Relaxed structures from a DFT study of C on N's site next to a vacancy of B in BN (F-43m)

They can include metastable forms, forms that only their symmetry keeps from distorting, and reference structures, such as a clean host or a free molecule. Many lattices were held, and may come from another functional. Learned potentials proposed many of the starting structures, and made any amorphous part.

A supercell with the defect (107 B, 1 C and 107 N atoms, charge -2), relaxed in r2SCAN:
215
Lattice="0 10.8294 0 -10.8294 0 0 0 0 10.8294" pbc="T T T"
B -10.827 3.615 0.001
B -9.02 5.433 0.004
B -1.799 5.421 0.009
B -3.605 7.222 0.001
B -10.781 7.268 0.04
B -1.787 9.029 0.004
N -9.948 0.922 0.903
N -6.314 0.905 0.901
N -2.71 0.905 0.902
N -8.122 2.708 0.902
N -4.513 2.707 0.901
N -0.909 2.715 0.903
N -9.927 4.512 0.906
N -6.315 4.51 0.902
N -2.711 4.509 0.904
N -8.122 6.317 0.902
N -4.505 6.31 0.903
N -0.914 6.305 0.913
N -6.297 8.101 0.903
N -2.707 8.122 0.906
N -4.511 9.927 0.902
N -0.903 9.927 0.902
N -9.978 8.071 1.002
C -8.06 9.989 0.963
B -7.224 1.8 1.799
B -3.61 1.802 1.802
B -0.005 1.807 1.797
B -9.026 3.612 1.804
B -5.417 3.609 1.802
B -1.806 3.611 1.805
B -7.227 5.424 1.797
B -3.609 5.413 1.805
B -0.002 5.419 1.811
B -9.053 7.241 1.791
B -5.413 7.215 1.797
B -1.801 7.218 1.811
B -10.808 8.996 1.791
B -7.234 8.969 1.79
B -3.607 9.023 1.803
B -9.08 10.815 1.79
B -5.42 10.825 1.799
B -1.796 10.822 1.797
N -8.123 0.905 2.709
N -4.514 0.902 2.706
N -0.907 0.904 2.709
N -9.93 2.71 2.71
N -6.318 2.705 2.706
N -2.711 2.706 2.708
N -8.122 4.51 2.709
N -4.513 4.509 2.708
N -0.908 4.507 2.714
N -9.932 6.293 2.734
N -6.315 6.312 2.709
N -2.712 6.312 2.714
N -8.121 8.102 2.727
N -4.51 8.119 2.71
N -0.926 8.117 2.734
N -9.947 9.928 2.727
N -6.315 9.926 2.709
N -2.71 9.927 2.709
B -9.03 1.804 3.608
B -5.417 1.802 3.607
B -1.806 1.803 3.607
B -7.222 3.609 3.606
B -3.611 3.608 3.608
B -0.002 3.61 3.611
B -9.031 5.413 3.614
B -5.417 5.414 3.607
B -1.805 5.414 3.613
B -7.227 7.215 3.611
B -3.609 7.218 3.611
B -0.004 7.216 3.611
B -9.027 9.022 3.603
B -5.416 9.019 3.608
B -1.807 9.018 3.614
B -7.224 10.825 3.604
B -3.61 10.827 3.606
B -0.005 10.822 3.611
N -9.93 0.905 4.514
N -6.318 0.902 4.51
N -2.711 0.903 4.511
N -8.122 2.706 4.511
N -4.514 2.706 4.511
N -0.906 2.708 4.513
N -9.928 4.508 4.52
N -6.316 4.509 4.511
N -2.709 4.51 4.515
N -8.121 6.31 4.519
N -4.511 6.314 4.513
N -0.906 6.314 4.523
N -9.928 8.121 4.517
N -6.314 8.119 4.514
N -2.712 8.121 4.52
N -8.122 9.927 4.513
N -4.513 9.927 4.511
N -0.909 9.928 4.519
B -9.026 -0.001 5.416
B -1.806 0 5.415
B -7.222 1.802 5.414
B -3.611 1.804 5.413
B -0.002 1.807 5.415
B -9.026 3.611 5.415
B -5.415 3.608 5.413
B -1.804 3.612 5.416
B -10.828 5.419 5.421
B -7.219 5.413 5.415
B -3.608 5.415 5.416
B -9.023 7.222 5.419
B -5.412 7.218 5.415
B -1.801 7.221 5.421
B -10.827 9.026 5.419
B -7.22 9.023 5.416
B -3.609 9.023 5.415
B -5.417 10.827 5.414
N -8.122 0.905 6.315
N -4.513 0.903 6.313
N -0.908 0.909 6.312
N -9.928 2.716 6.313
N -6.316 2.706 6.313
N -2.709 2.71 6.315
N -8.119 4.509 6.314
N -4.509 4.51 6.315
N -0.902 4.516 6.321
N -9.924 6.321 6.323
N -6.31 6.312 6.312
N -2.703 6.317 6.321
N -8.118 8.122 6.317
N -4.504 8.121 6.313
N -0.899 8.125 6.323
N -9.927 9.931 6.317
N -6.315 9.927 6.315
N -2.71 9.93 6.314
B -3.609 0 7.218
B -0.002 0.007 7.223
B -9.031 1.809 7.217
B -5.417 1.803 7.218
B -1.805 1.809 7.219
B -10.828 3.617 7.223
B -7.219 3.611 7.218
B -3.608 3.612 7.219
B -9.016 5.421 7.226
B -5.411 5.414 7.219
B -1.797 5.422 7.226
B -10.813 7.236 7.24
B -7.212 7.218 7.223
B -3.603 7.221 7.223
B -9.02 9.029 7.237
B -5.41 9.018 7.217
B -1.798 9.033 7.226
B -7.227 10.822 7.228
N -9.932 0.929 8.098
N -6.315 0.904 8.117
N -2.712 0.909 8.116
N -8.121 2.715 8.115
N -4.511 2.708 8.118
N -0.906 2.718 8.118
N -9.924 4.518 8.125
N -6.31 4.507 8.116
N -2.703 4.516 8.122
N -8.11 6.306 8.111
N -4.502 6.314 8.118
N -0.894 6.326 8.13
N -9.913 8.136 8.136
N -6.29 8.117 8.098
N -2.701 8.125 8.125
N -8.122 9.927 8.122
N -4.505 9.928 8.115
N -0.914 9.939 8.111
B -1.801 0.007 9.022
B -7.226 1.807 9.019
B -3.609 1.807 9.022
B -0.004 1.807 9.02
B -9.023 3.615 9.026
B -5.412 3.61 9.022
B -1.801 3.617 9.026
B -10.813 5.436 9.04
B -7.212 5.419 9.022
B -3.603 5.419 9.026
B -5.412 7.216 9.02
B -1.784 7.236 9.04
B -7.232 8.997 9.045
B -3.605 9.026 9.026
B -9.052 10.817 9.045
B -5.413 10.823 9.019
B -8.985 7.268 9.073
B -10.78 9.064 9.073
N -8.121 0.923 9.906
N -4.51 0.905 9.923
N -0.926 0.929 9.921
N -9.928 2.713 9.925
N -6.314 2.71 9.923
N -2.712 2.716 9.925
N -8.118 4.512 9.926
N -4.504 4.508 9.925
N -0.899 4.518 9.93
N -9.913 6.331 9.941
N -6.29 6.293 9.921
N -2.701 6.32 9.93
N -8.021 8.072 9.877
N -4.507 8.121 9.925
N -0.889 8.136 9.941
N -6.297 9.928 9.906
N -2.707 9.931 9.926
N -9.977 10.028 9.877
B -3.608 -0.001 10.827
B -9.027 1.799 10.827
B -5.416 1.804 10.824
B -1.807 1.81 10.823
B -7.22 3.612 10.827
B -3.609 3.611 10.827
B -5.41 5.412 10.823
B -7.232 7.24 10.801
B -5.42 9.022 10.827
B -10.809 10.817 10.801
B -7.232 10.817 10.774
